Relaxed point defects in Ag2MgGaF7 (Imma)

Each is one defect in a periodic cell, named by the atoms that it adds and removes. Nearby atoms may have rearranged, and its site needn't be the most stable one. Unless it was free, the lattice is the bulk crystal's, which may come from another functional.

Ag in place of one F atom (Ag17F55Ga8Mg8, charge -1, atomic moments summing to 0.7 μB), loosely relaxed in r2SCAN:
88
Lattice="7.2547 0 -7.6711 7.2547 0 7.6711 7.2547 -10.1875 0" pbc="T T T"
Ag 12.977 -7.572 -6.544
Ag 14.425 -10.03 -6.386
F 10.991 -6.011 -6.144
Mg 9.085 -2.577 -5.768
F 10.881 -2.683 -5.078
F 8.592 -4.108 -4.656
Ag 14.566 -7.978 -4.513
F 13.091 -3.798 -4.172
F 5.81 -1.44 -4.165
F 8.71 -1.434 -4.183
Ag 10.929 -5.176 -3.925
Ag 10.853 -0.04 -3.842
Ga 14.526 -4.94 -3.685
Ga 7.261 -0.257 -3.663
F 8.69 -6.372 -3.516
F 13.236 -6.278 -3.181
F 15.823 -6.287 -3.184
F 13.108 -9.298 -2.867
F 15.939 -9.296 -2.864
F 10.971 -7.641 -2.737
F 7.298 -4.357 -2.301
Mg 9.131 -7.671 -2.13
F 14.54 -4.089 -2.008
F 7.276 -1.207 -1.999
Ag 5.449 -2.72 -1.886
Ag 9.13 -2.702 -1.942
Ag 12.725 -2.379 -1.918
Mg 12.688 -7.665 -1.827
Mg 16.347 -7.665 -1.817
F 11.009 -4.144 -1.768
F 3.735 -0.943 -1.567
F 10.828 -0.917 -1.588
F 7.285 -7.572 -1.496
F 14.517 -7.668 -1.163
F 9.584 -6.205 -0.867
F 9.602 -9.017 -0.779
F 19.456 -9.021 -0.706
F 12.291 -6.221 -0.577
F 16.724 -6.207 -0.582
F 12.23 -8.92 -0.375
F 16.8 -8.91 -0.37
Ag 7.237 -5.277 -0.072
Ga 10.893 -5.053 -0.09
Ag 14.495 -10.158 -0.025
Ga 10.862 -10.163 0.065
Ga 18.151 -10.17 0.065
Ag 14.509 -5.083 0.067
F 9.501 -3.881 0.448
F 16.766 -3.83 0.448
F 5 -3.884 0.474
F 12.247 -3.865 0.501
F 2.203 -1.09 0.659
F 4.966 -1.107 0.724
F 9.519 -1.123 0.663
F 12.288 -1.112 0.67
Ag 8.605 -7.635 0.933
F 7.243 -2.612 1.269
F 14.495 -2.38 1.305
F 10.719 -6.023 1.519
F 10.687 -9.183 1.691
F 18.277 -9.216 1.715
Ag 16.405 -7.698 1.912
Mg 5.443 -2.586 1.943
Mg 9.054 -2.59 1.912
Mg 12.665 -2.595 1.935
Ag 12.528 -7.69 1.972
F 14.456 -6.232 2.048
F 14.474 -9.298 2.127
F 7.287 -5.551 2.244
F 10.861 -2.619 2.59
F 13.125 -4.097 3.093
F 8.617 -1.191 3.238
F 5.854 -1.19 3.286
F 8.706 -3.799 3.491
Ag 10.84 -5.257 3.744
Ga 14.503 -5.231 3.692
Ag 10.91 -0.095 3.847
Ga 7.249 -0.017 3.806
F 13.091 -6.366 4.231
F 13.089 -9.046 4.302
F 15.945 -9.049 4.252
F 10.828 -7.66 4.982
F 7.278 -0.831 5.511
Mg 12.673 -7.682 5.612
Ag 9.115 -2.374 5.643
F 10.814 -4.159 5.879
F 12.182 -6.217 6.854
Ga 10.862 -5.035 7.574

Ag in place of one Mg atom (Ag17F56Ga8Mg7, charge -1), loosely relaxed in r2SCAN:
88
Lattice="7.2547 0 -7.6711 7.2547 0 7.6711 7.2547 -10.1875 0" pbc="T T T"
F 9.667 -3.704 -7.198
F 11.086 -5.847 -5.862
Ag 12.698 -7.643 -5.752
Mg 9.068 -2.547 -5.753
F 14.333 -9.421 -5.634
F 10.884 -2.429 -5.054
F 8.745 -4.056 -4.54
F 5.778 -1.216 -4.352
F 13.031 -3.87 -4.342
F 8.476 -1.388 -4.307
Ga 7.205 -0.052 -3.911
Ga 7.333 -5.076 -3.845
Ag 10.907 -10.125 -3.655
F 15.938 -9.132 -3.674
Ag 10.91 -5.152 -3.647
F 13.21 -8.967 -3.275
F 13.215 -6.319 -3.279
F 8.669 -6.258 -3.227
F 10.882 -7.641 -2.684
F 7.391 -4.023 -2.242
F 7.172 -0.835 -2.151
F 14.431 -4.271 -2.146
Mg 9.067 -7.641 -1.917
Mg 12.684 -7.64 -1.906
Ag 16.341 -7.618 -1.91
Ag 5.433 -2.557 -1.927
Ag 12.696 -2.549 -1.921
Ag 9.067 -2.324 -1.925
F 10.96 -0.833 -1.693
F 10.737 -4.022 -1.584
F 3.494 -1.072 -1.593
F 7.25 -7.643 -1.153
F 14.255 -7.641 -0.762
F 12.122 -9.101 -0.723
F 12.126 -6.173 -0.73
F 9.466 -9.026 -0.609
F 19.424 -8.963 -0.567
F 9.47 -6.265 -0.601
Ag 7.227 -5.16 -0.184
F 16.699 -9.144 -0.146
F 16.708 -6.152 -0.11
Ag 14.423 -10.076 0.022
Ag 14.426 -5.211 0.029
Ga 10.801 -5.076 0.017
Ga 3.547 -0.023 0.011
Ga 3.687 -5.041 0.083
Ga 10.933 -0.058 0.071
F 5.111 -3.869 0.505
F 9.669 -1.402 0.465
F 12.365 -1.22 0.506
F 12.204 -3.949 0.582
F 4.95 -1.145 0.58
F 9.388 -4.067 0.721
F 2.132 -1.041 0.702
F 14.508 -2.667 1.217
F 7.254 -2.427 1.218
F 10.873 -9.181 1.612
F 10.886 -6.111 1.614
F 18.322 -9.431 1.796
Ag 12.702 -7.645 1.881
Ag 16.446 -7.647 1.86
Mg 12.696 -2.583 1.916
Mg 5.442 -2.509 1.917
Mg 9.069 -2.547 1.919
Ag 8.959 -7.643 2.002
F 7.067 -5.849 2.032
F 14.512 -9.175 2.219
F 14.516 -6.105 2.225
F 10.885 -2.664 2.621
F 8.748 -1.031 3.122
F 13.189 -3.945 3.257
F 5.932 -1.145 3.255
F 8.471 -3.695 3.373
Ag 10.964 -10.07 3.808
Ag 10.967 -5.2 3.805
Ga 7.203 -5.039 3.757
Ga 7.334 -0.018 3.82
F 8.688 -6.145 3.972
F 15.921 -9.017 4.435
F 13.266 -9.107 4.562
F 11.141 -7.639 4.579
F 13.263 -6.174 4.564
F 7.396 -1.069 5.424
Mg 12.705 -7.641 5.734
Ag 9.064 -2.767 5.766
F 10.947 -4.275 5.986
F 12.174 -6.322 7.11
Ag 14.477 -10.119 7.487

Mg in place of one F atom (Ag16F55Ga8Mg9, charge +1), loosely relaxed in r2SCAN:
88
Lattice="7.2547 0 -7.6711 7.2547 0 7.6711 7.2547 -10.1875 0" pbc="T T T"
Ag 7.174 -0.063 -6.814
F 10.859 -6.103 -6.108
Mg 9.047 -2.604 -5.806
Ag 12.959 -8.36 -5.509
F 10.815 -2.622 -4.971
F 8.642 -1.116 -4.555
F 8.572 -3.897 -4.418
F 5.806 -1.225 -4.348
F 13.072 -3.895 -4.238
Ga 14.46 -10.151 -4.002
Ag 10.927 -5.214 -3.876
Ag 10.941 -0.33 -3.903
F 15.909 -8.878 -3.532
F 8.643 -6.263 -3.378
F 13.231 -6.272 -3.125
F 13.158 -9.116 -3.025
F 10.934 -7.586 -2.644
Ag 9.198 -2.692 -2.275
F 7.487 -0.884 -2.324
F 7.249 -4.226 -2.189
F 14.701 -4.195 -2.168
Mg 9.094 -7.647 -2.066
Mg 16.247 -7.658 -1.892
Mg 12.684 -7.642 -1.809
Ag 12.826 -2.573 -1.749
Ag 5.65 -2.448 -1.669
F 10.85 -1.071 -1.686
F 10.964 -4.28 -1.586
F 7.239 -7.601 -1.462
F 3.828 -0.896 -1.533
F 14.498 -7.579 -1.12
F 19.341 -9.034 -0.777
F 16.811 -6.207 -0.781
F 16.684 -9.099 -0.703
F 9.545 -9.003 -0.686
F 9.422 -6.323 -0.583
F 12.255 -8.964 -0.35
F 12.154 -6.387 -0.348
Ag 7.159 -0.265 -0.073
Ga 10.819 -0.044 -0.072
Ag 14.44 -5.062 -0.045
Ag 7.139 -4.951 -0.001
Ga 10.822 -10.11 0.097
Ga 10.772 -5.184 0.091
F 12.186 -1.237 0.534
F 9.432 -3.987 0.614
F 16.716 -3.967 0.55
F 4.952 -3.895 0.649
F 9.449 -1.19 0.559
F 2.217 -1.147 0.567
Ag 7.871 -7.734 0.829
F 12.138 -4.094 0.789
F 4.866 -0.997 0.937
F 7.169 -2.515 1.229
F 14.448 -2.518 1.182
F 18.061 -9.299 1.601
F 10.574 -9.018 1.815
Ag 12.905 -7.725 1.755
Ag 16.286 -7.685 1.843
F 10.542 -6.228 1.849
Mg 12.629 -2.573 1.93
Mg 9.008 -2.538 1.905
Mg 5.392 -2.571 2.038
F 14.541 -9.461 2.112
F 14.522 -5.984 2.089
F 7.088 -5.849 2.142
F 10.822 -2.518 2.635
Mg 9.792 -7.63 2.993
F 8.62 -3.946 3.229
F 13.137 -3.893 3.279
F 5.899 -1.28 3.441
F 8.602 -1.264 3.372
Ga 7.239 -5.076 3.833
Ga 14.477 -5.118 3.793
Ag 10.914 -4.718 3.848
Ag 10.853 -0.11 3.852
Ga 7.253 -0.028 3.891
F 13.094 -9.001 4.241
F 8.688 -6.379 4.176
F 13.059 -6.285 4.241
F 15.938 -9.021 4.275
F 10.789 -7.669 4.701
Mg 12.642 -7.653 5.62
F 7.273 -0.77 5.648
Ag 9.114 -2.374 5.725
F 10.937 -3.973 6.059
F 12.232 -6.193 6.894
Ga 10.887 -5.087 7.637

Mg in place of one F atom (Ag16F55Ga8Mg9, charge +2, atomic moments summing to 0.6 μB), loosely relaxed in r2SCAN:
88
Lattice="7.2547 0 -7.6711 7.2547 0 7.6711 7.2547 -10.1875 0" pbc="T T T"
Ag 7.062 -0.07 -7.343
F 9.47 -4.088 -6.935
Ag 12.7 -8.019 -6.023
F 10.938 -6.201 -5.937
Mg 9.023 -2.578 -5.783
F 10.803 -2.577 -4.938
F 5.899 -0.835 -4.792
F 8.569 -0.967 -4.667
F 8.54 -3.765 -4.285
F 13.143 -3.883 -4.218
Ag 10.911 -5.095 -3.773
Ga 14.547 -5.076 -3.774
Ga 7.18 -4.999 -3.796
Ga 7.237 -0.025 -3.8
F 15.81 -8.832 -3.627
F 8.603 -6.207 -3.384
F 13.208 -8.999 -3.235
F 13.265 -6.137 -2.925
F 10.944 -7.565 -2.678
F 7.315 -1.065 -2.295
F 14.858 -4.132 -2.152
Mg 9.103 -7.61 -2.102
F 7.265 -4.244 -2.035
Ag 9.22 -2.841 -2.033
Mg 16.237 -7.659 -1.852
Mg 12.681 -7.641 -1.831
Ag 12.899 -2.592 -1.819
F 10.857 -1.162 -1.819
F 3.825 -0.929 -1.593
F 7.248 -7.635 -1.468
F 11.135 -4.287 -1.469
Ag 5.545 -2.628 -1.415
F 14.481 -7.736 -1.113
F 16.67 -9.266 -0.922
F 19.376 -9.135 -0.853
F 9.528 -9.026 -0.741
F 9.477 -6.323 -0.604
F 16.774 -6.396 -0.515
F 12.229 -9.022 -0.439
F 12.189 -6.442 -0.275
Ga 10.79 -0.143 -0.198
Ag 7.142 -0.276 -0.057
Ag 14.379 -4.921 -0.023
Ga 10.8 -10.145 0.053
Ga 18.113 -5.202 0.104
Ga 10.813 -5.219 0.164
Ag 7.151 -5.037 0.157
F 9.425 -1.291 0.432
F 12.17 -1.333 0.392
F 2.194 -1.18 0.512
F 9.447 -4.004 0.602
F 4.941 -3.99 0.746
Ag 7.981 -7.777 0.801
F 4.838 -1.04 0.902
F 12.131 -4.185 1.016
F 14.447 -2.583 1.147
F 7.152 -2.542 1.221
F 18 -9.364 1.446
Ag 13.056 -7.727 1.614
F 10.528 -9.015 1.767
Ag 16.23 -7.609 1.928
F 10.509 -6.23 1.879
Mg 9.011 -2.533 1.882
Mg 12.651 -2.52 1.918
F 14.6 -9.466 2.073
Mg 5.385 -2.576 2.067
F 14.402 -5.805 2.16
F 7.085 -6.037 2.296
F 10.84 -2.383 2.629
Mg 9.851 -7.609 3.034
F 8.646 -3.989 3.159
F 8.59 -1.268 3.361
F 5.907 -1.238 3.424
F 13.162 -3.619 3.483
Ag 3.706 -0.272 3.706
Ag 10.939 -4.587 3.846
Ag 10.862 -0.007 3.778
Ga 14.525 -10.179 3.86
F 15.962 -8.982 4.225
F 13.146 -8.905 4.159
F 8.754 -6.347 4.288
F 12.984 -6.117 4.367
F 10.783 -7.726 4.748
Mg 12.65 -7.639 5.604
Ag 9.219 -2.37 5.602
F 7.278 -0.707 5.622
F 10.874 -4.181 6.166
F 12.209 -6.355 7.073

Mg in place of one Ag atom (Ag15F56Ga8Mg9, charge +1), relaxed in r2SCAN:
88
Lattice="7.2547 0 -7.6711 7.2547 0 7.6711 7.2547 -10.1875 0" pbc="T T T"
F 10.71 -5.966 -5.998
F 14.482 -9.626 -5.806
Mg 9.09 -2.562 -5.764
Ag 12.636 -7.582 -5.688
F 10.876 -2.557 -5.028
F 8.578 -4.036 -4.624
F 8.634 -1.238 -4.359
F 5.871 -1.243 -4.319
Ag 10.856 -5.008 -3.852
Ga 7.255 -0.03 -3.911
Ag 10.9 -10.161 -3.794
Ag 18.103 -10.166 -3.764
F 13.167 -8.955 -3.458
F 15.847 -8.945 -3.501
F 8.621 -6.292 -3.304
F 13.121 -6.247 -3.255
F 10.863 -7.704 -2.644
F 7.309 -4.118 -2.26
F 14.559 -4.173 -2.185
Ag 12.642 -2.695 -2.119
F 7.288 -0.774 -2.142
Mg 12.678 -7.665 -1.951
Mg 16.34 -7.664 -1.993
Mg 9.062 -7.609 -1.888
F 10.797 -4.166 -1.667
Ag 8.974 -2.467 -1.566
F 3.521 -0.959 -1.62
F 10.999 -0.991 -1.601
Ag 5.604 -2.447 -1.548
F 14.516 -7.736 -1.273
F 7.26 -7.473 -1.191
F 16.843 -9.053 -0.679
F 16.762 -6.195 -0.698
F 12.189 -9.056 -0.626
F 12.258 -6.246 -0.602
F 19.673 -9.059 -0.521
F 9.382 -8.993 -0.505
F 4.954 -6.328 -0.453
F 9.533 -6.261 -0.533
Ag 14.518 -5.31 -0.053
Ag 7.243 -5.137 -0.085
Ga 10.783 -10.154 0
Ga 18.218 -10.148 -0.002
Ga 3.617 -5.072 0.002
Ga 10.894 -5.069 0.014
Ag 14.505 -10.015 0.059
Mg 14.458 -0.555 0.236
F 16.779 -3.798 0.425
F 12.255 -3.85 0.52
F 5.028 -3.94 0.639
F 9.497 -3.874 0.573
F 4.848 -1.167 0.64
F 9.613 -1.118 0.65
F 12.449 -1.059 0.626
F 2.009 -1.038 0.58
F 7.238 -2.344 1.204
F 14.488 -2.322 1.162
F 10.814 -9.251 1.684
F 18.172 -9.208 1.659
F 10.909 -5.982 1.682
Ag 9.006 -7.62 1.8
Mg 9.04 -2.496 1.947
Mg 12.644 -2.563 1.96
Mg 5.442 -2.51 1.964
F 7.199 -6.065 2.139
Ag 12.603 -7.728 2.186
Ag 16.324 -7.706 2.188
F 14.422 -6.167 2.162
F 14.522 -9.4 2.325
F 10.846 -2.495 2.665
F 8.602 -3.967 3.172
F 13.124 -3.993 3.162
F 5.902 -3.927 3.253
F 5.883 -1.254 3.509
F 8.559 -1.301 3.532
Ga 7.254 -5.123 3.812
Ag 10.872 -5.054 3.843
Ga 14.489 -5.125 3.787
Ga 7.24 -0.049 4.058
F 8.64 -6.271 4.355
F 15.889 -9.075 4.526
F 13.139 -9.029 4.504
F 13.114 -6.244 4.451
F 10.912 -7.709 5.028
Ag 9.239 -2.73 5.474
Mg 12.702 -7.617 5.815
F 7.221 -0.777 5.936
F 11.114 -4.163 6.006

Ga in place of one F atom (Ag16F55Ga9Mg8, charge +2), relaxed in r2SCAN:
88
Lattice="7.2547 0 -7.6711 7.2547 0 7.6711 7.2547 -10.1875 0" pbc="T T T"
Ag 7.25 -0.052 -7.616
Ag 12.8 -7.648 -6.154
F 10.9 -6.042 -6.044
Mg 9.061 -2.528 -5.792
F 14.515 -9.211 -5.488
F 10.883 -2.546 -5.087
F 5.888 -1.122 -4.471
F 8.617 -1.133 -4.466
F 8.625 -3.877 -4.387
Ag 10.903 -4.907 -3.941
Ag 10.86 -0.178 -3.942
Ga 14.512 -10.164 -3.836
Ga 14.504 -5.115 -3.842
Ga 7.257 -5.014 -3.789
F 13.172 -8.998 -3.191
F 15.864 -9.013 -3.19
F 13.146 -6.26 -3.195
F 15.84 -6.272 -3.177
F 8.582 -6.239 -3.241
F 10.7 -7.649 -2.894
F 14.498 -4.114 -2.21
F 7.248 -0.97 -2.2
Mg 12.387 -7.636 -2.09
Mg 16.628 -7.64 -2.088
F 7.248 -4.131 -2.112
Ag 5.403 -2.568 -1.969
Ag 12.65 -2.528 -1.987
Mg 8.997 -7.642 -1.915
Ag 9.085 -2.567 -1.934
F 10.934 -4.181 -1.7
F 3.676 -0.915 -1.709
F 10.817 -0.916 -1.708
F 7.25 -7.638 -1.089
F 12.265 -8.976 -0.663
F 16.743 -8.976 -0.655
F 12.275 -6.304 -0.653
F 9.549 -9.01 -0.628
F 19.46 -9.008 -0.639
F 9.56 -6.282 -0.627
F 16.738 -6.312 -0.647
Ga 10.908 -10.185 -0.041
Ga 18.105 -10.183 -0.043
Ga 10.91 -5.1 -0.034
Ga 18.1 -5.103 -0.038
Ag 14.504 -4.917 -0.026
Ag 7.252 -0.156 -0.02
Ag 7.252 -5.053 0.061
F 4.964 -3.917 0.505
F 9.538 -3.918 0.516
F 2.283 -1.183 0.513
F 12.221 -1.18 0.511
F 12.291 -3.978 0.586
F 16.721 -3.983 0.588
F 5.039 -1.122 0.565
F 9.47 -1.118 0.577
Ga 14.525 -7.628 0.769
F 7.255 -2.529 1.14
F 14.508 -2.566 1.152
Ag 8.972 -7.645 1.529
F 10.873 -9.248 1.623
F 18.151 -9.243 1.621
F 10.871 -6.042 1.629
Mg 5.447 -2.566 1.864
Mg 9.06 -2.567 1.876
Mg 12.7 -2.525 1.878
F 14.512 -9.266 2.187
F 7.256 -6.08 2.186
F 14.519 -5.998 2.181
Ag 12.365 -7.643 2.506
Ag 16.668 -7.642 2.521
F 10.88 -2.546 2.592
F 5.891 -3.962 3.188
F 8.618 -3.968 3.199
F 13.145 -3.877 3.278
F 5.887 -1.209 3.258
F 8.618 -1.209 3.268
Ag 10.863 -4.917 3.732
Ag 10.899 -0.172 3.73
Ga 7.251 -0.079 3.88
F 13.177 -9.045 4.425
F 15.829 -9.044 4.432
F 13.187 -6.242 4.42
F 11.057 -7.632 4.773
F 7.245 -0.975 5.549
Mg 12.762 -7.64 5.748
Ag 9.093 -2.528 5.716
F 10.811 -4.185 5.967
F 12.2 -6.278 7.036

Ga in place of one Ag atom (Ag15F56Ga9Mg8, charge +2), loosely relaxed in r2SCAN:
88
Lattice="7.2547 0 -7.6711 7.2547 0 7.6711 7.2547 -10.1875 0" pbc="T T T"
F 9.549 -3.914 -7.143
F 14.513 -9.383 -6.247
F 10.714 -6.056 -5.971
Mg 9.054 -2.569 -5.779
Ag 12.575 -7.483 -5.463
F 10.862 -2.453 -5.028
F 5.9 -1.102 -4.521
F 8.606 -1.104 -4.516
F 8.633 -3.885 -4.371
F 13.123 -3.93 -4.375
Ag 10.877 -5.017 -3.87
Ga 7.25 -0.047 -3.856
Ga 14.51 -5.07 -3.802
Ga 7.253 -5.046 -3.791
F 13.203 -8.939 -3.508
F 15.811 -8.943 -3.5
F 13.16 -6.246 -3.207
F 15.859 -6.246 -3.204
F 8.62 -6.167 -3.131
F 10.928 -7.708 -2.718
F 7.253 -0.904 -2.196
F 7.262 -4.067 -2.121
F 14.509 -4.119 -2.133
Mg 12.713 -7.689 -1.961
Mg 16.305 -7.687 -1.954
Mg 9.177 -7.582 -1.986
Ag 9.122 -2.549 -1.964
Ag 5.412 -2.557 -1.876
Ag 12.67 -2.645 -1.835
F 3.558 -0.968 -1.679
F 10.951 -0.956 -1.678
F 10.785 -4.27 -1.645
F 14.508 -7.934 -1.214
F 7.255 -7.806 -1.174
F 12.068 -9.046 -0.668
F 16.956 -9.034 -0.654
F 9.191 -9.163 -0.609
F 19.837 -9.166 -0.601
F 12.29 -6.308 -0.591
F 16.726 -6.303 -0.586
F 9.542 -6.418 -0.457
Ga 7.26 -9.497 -0.354
Ga 10.882 -5.157 0.029
Ga 18.138 -5.155 0.03
Ga 3.546 -0.079 0.003
Ag 7.259 -0.062 -0.005
Ga 10.963 -0.078 0.009
Ag 14.513 -4.995 0.109
Ag 7.258 -4.876 0.098
F 12.219 -3.922 0.534
F 2.138 -1.2 0.506
F 12.368 -1.207 0.504
F 4.964 -1.163 0.618
F 9.543 -1.154 0.625
F 4.998 -3.993 0.673
F 9.515 -3.995 0.674
F 14.508 -2.718 1.207
F 7.253 -2.456 1.29
Ag 12.836 -7.708 1.5
Ag 16.191 -7.709 1.524
F 10.756 -9.239 1.584
F 18.273 -9.239 1.591
F 11.049 -6.062 1.697
Mg 12.708 -2.573 1.898
Mg 5.431 -2.529 1.987
Mg 9.078 -2.529 1.982
F 14.506 -9.365 2.174
Ag 9.198 -7.491 2.221
F 7.259 -6.026 2.196
F 14.508 -6.05 2.257
F 10.899 -2.453 2.643
F 8.641 -3.927 3.299
F 13.127 -3.889 3.305
F 5.926 -1.24 3.524
F 8.578 -1.241 3.522
Ag 10.887 -5.023 3.799
Ag 3.643 -0.034 3.767
Ag 10.864 -0.038 3.771
Ga 14.508 -10.153 3.888
F 13.148 -8.986 4.429
F 15.864 -8.981 4.424
F 13.148 -6.168 4.55
F 10.835 -7.704 4.959
Mg 12.586 -7.584 5.69
Ag 9.102 -2.653 5.808
F 10.986 -4.275 6.024
F 7.255 -0.548 5.964
F 12.219 -6.424 7.221

Ga in place of one Ag atom (Ag15F56Ga9Mg8, charge +1, atomic moments summing to 0.8 μB), loosely relaxed in r2SCAN:
88
Lattice="7.2547 0 -7.6711 7.2547 0 7.6711 7.2547 -10.1875 0" pbc="T T T"
Ga 10.906 -5.163 -7.623
F 10.747 -6.068 -5.941
F 14.512 -9.235 -5.811
Mg 9.058 -2.581 -5.795
Ag 12.607 -7.507 -5.507
F 10.852 -2.499 -5.009
F 8.628 -1.101 -4.552
F 5.874 -1.095 -4.547
F 8.63 -3.896 -4.376
F 13.127 -3.873 -4.287
Ga 14.506 -10.132 -4.023
Ag 10.884 -5.061 -3.81
Ga 14.51 -5.042 -3.754
Ga 7.256 -5.039 -3.74
F 13.17 -8.906 -3.473
F 15.85 -8.912 -3.471
F 13.151 -6.219 -3.178
F 15.874 -6.217 -3.184
F 8.616 -6.136 -3.044
F 10.911 -7.672 -2.657
F 7.263 -0.824 -2.329
Ag 9.151 -2.484 -2.24
F 14.513 -4.14 -2.054
F 7.284 -3.998 -2.109
Ag 5.428 -2.49 -2.066
Mg 9.133 -7.627 -1.95
Mg 12.715 -7.683 -1.939
Mg 16.304 -7.681 -1.941
Ag 12.717 -2.598 -1.772
F 3.605 -0.992 -1.721
F 10.915 -0.982 -1.72
F 10.789 -4.238 -1.6
F 14.51 -7.803 -1.188
F 7.257 -7.957 -1.143
F 9.352 -9.181 -0.679
F 19.671 -9.183 -0.671
F 12.177 -9.098 -0.668
F 16.843 -9.089 -0.663
F 12.242 -6.335 -0.554
F 16.773 -6.33 -0.559
F 5.006 -6.417 -0.424
F 9.502 -6.411 -0.436
Ga 7.26 -9.743 -0.252
Ag 7.255 -0.229 -0.079
Ga 3.585 -0.084 -0.033
Ga 10.918 -0.081 -0.03
Ga 10.856 -5.164 0.055
Ag 14.509 -5.101 0.147
Ag 7.256 -4.881 0.081
F 2.203 -1.251 0.476
F 12.292 -1.258 0.488
F 12.231 -3.98 0.587
F 16.786 -3.97 0.56
F 4.962 -1.211 0.596
F 9.538 -1.2 0.601
F 5.005 -4.023 0.73
F 9.502 -4.03 0.737
F 14.503 -2.725 1.202
F 7.249 -2.511 1.295
F 10.791 -9.261 1.567
F 18.225 -9.253 1.569
Ag 12.807 -7.716 1.557
Ag 16.204 -7.709 1.563
F 11.006 -6.084 1.731
Mg 12.7 -2.582 1.9
F 14.506 -9.356 2.049
Mg 5.422 -2.537 1.999
Mg 9.08 -2.535 1.989
Ag 9.15 -7.512 2.167
F 7.252 -5.953 2.231
F 14.495 -6.067 2.331
F 10.9 -2.506 2.664
F 13.135 -3.885 3.327
F 8.629 -3.866 3.381
F 5.897 -1.16 3.393
F 8.608 -1.164 3.392
Ag 10.901 -10.159 3.773
Ag 18.123 -10.176 3.769
Ga 14.509 -10.102 3.8
Ag 10.884 -5.04 3.847
F 13.151 -8.885 4.29
F 15.872 -8.888 4.285
F 13.155 -6.125 4.652
F 10.854 -7.678 5.015
Mg 12.631 -7.628 5.728
F 7.258 -0.581 5.674
Ag 9.07 -2.603 5.834
F 10.997 -4.243 6.063

Ga in place of one Mg atom (Ag16F56Ga9Mg7, charge +1), loosely relaxed in r2SCAN:
88
Lattice="7.2547 0 -7.6711 7.2547 0 7.6711 7.2547 -10.1875 0" pbc="T T T"
Ag 14.517 -10.18 -7.653
F 10.866 -6.059 -6.031
Ag 12.696 -7.642 -5.751
Mg 9.069 -2.547 -5.753
F 14.529 -9.223 -5.475
F 10.88 -2.559 -5.034
F 8.618 -3.91 -4.383
F 13.131 -3.945 -4.402
F 5.877 -1.151 -4.401
F 8.634 -1.131 -4.426
Ag 10.876 -5.103 -3.856
Ag 10.915 -0.175 -3.911
Ga 14.508 -10.181 -3.83
Ga 14.51 -5.099 -3.83
F 13.157 -9.01 -3.245
F 15.914 -8.984 -3.219
F 8.604 -6.262 -3.249
F 13.16 -6.274 -3.248
F 15.917 -6.29 -3.214
F 10.873 -7.641 -2.656
F 7.218 -4.169 -2.154
F 14.544 -4.175 -2.168
F 7.295 -0.918 -2.17
Mg 9.067 -7.642 -1.918
Mg 12.674 -7.641 -1.917
Ga 16.322 -7.639 -1.919
Ag 9.065 -2.585 -1.917
Ag 5.44 -2.548 -1.916
Ag 12.696 -2.548 -1.917
F 10.911 -4.165 -1.683
F 3.663 -0.927 -1.683
F 10.847 -0.921 -1.667
F 14.573 -7.64 -1.276
F 7.263 -7.641 -1.179
F 9.531 -9.02 -0.586
F 12.286 -9.02 -0.56
F 16.733 -8.991 -0.625
F 19.49 -9.008 -0.589
F 9.531 -6.265 -0.585
F 12.288 -6.257 -0.564
F 16.735 -6.298 -0.616
Ga 18.143 -10.183 -0.008
Ag 7.261 -5.103 0.021
Ga 10.898 -5.089 -0.006
Ga 3.646 -0.006 -0.005
Ag 14.476 -4.918 0.077
Ag 7.223 -0.179 0.077
F 2.266 -1.183 0.549
F 16.76 -3.964 0.595
F 5.005 -3.942 0.565
F 9.518 -3.916 0.554
F 12.24 -3.899 0.585
F 4.988 -1.194 0.585
F 9.508 -1.135 0.587
F 12.263 -1.15 0.567
F 7.257 -2.559 1.2
F 14.512 -2.536 1.201
F 18.113 -9.225 1.636
Ag 9.029 -7.643 1.612
F 10.875 -9.259 1.664
F 10.88 -6.026 1.662
Ag 12.696 -7.641 1.92
Mg 5.44 -2.581 1.918
Mg 9.069 -2.547 1.917
Mg 12.696 -2.514 1.918
F 14.513 -9.255 2.17
Ag 16.365 -7.64 2.229
F 7.281 -6.058 2.198
F 14.519 -6.023 2.169
F 10.88 -2.535 2.637
F 8.632 -3.957 3.249
F 5.893 -1.195 3.25
F 13.149 -3.899 3.251
F 8.618 -1.179 3.28
Ag 18.129 -10.177 3.815
Ga 14.493 -5.087 3.836
Ag 10.915 -4.916 3.757
Ga 7.236 -0.007 3.835
F 13.105 -9.024 4.398
F 15.857 -9.02 4.421
F 13.106 -6.26 4.395
F 10.819 -7.64 5.113
F 7.223 -0.929 5.514
Mg 12.718 -7.64 5.752
Ag 9.068 -2.509 5.757
F 10.84 -4.177 6.006
F 12.235 -6.272 7.081
Ga 10.885 -5.1 7.667
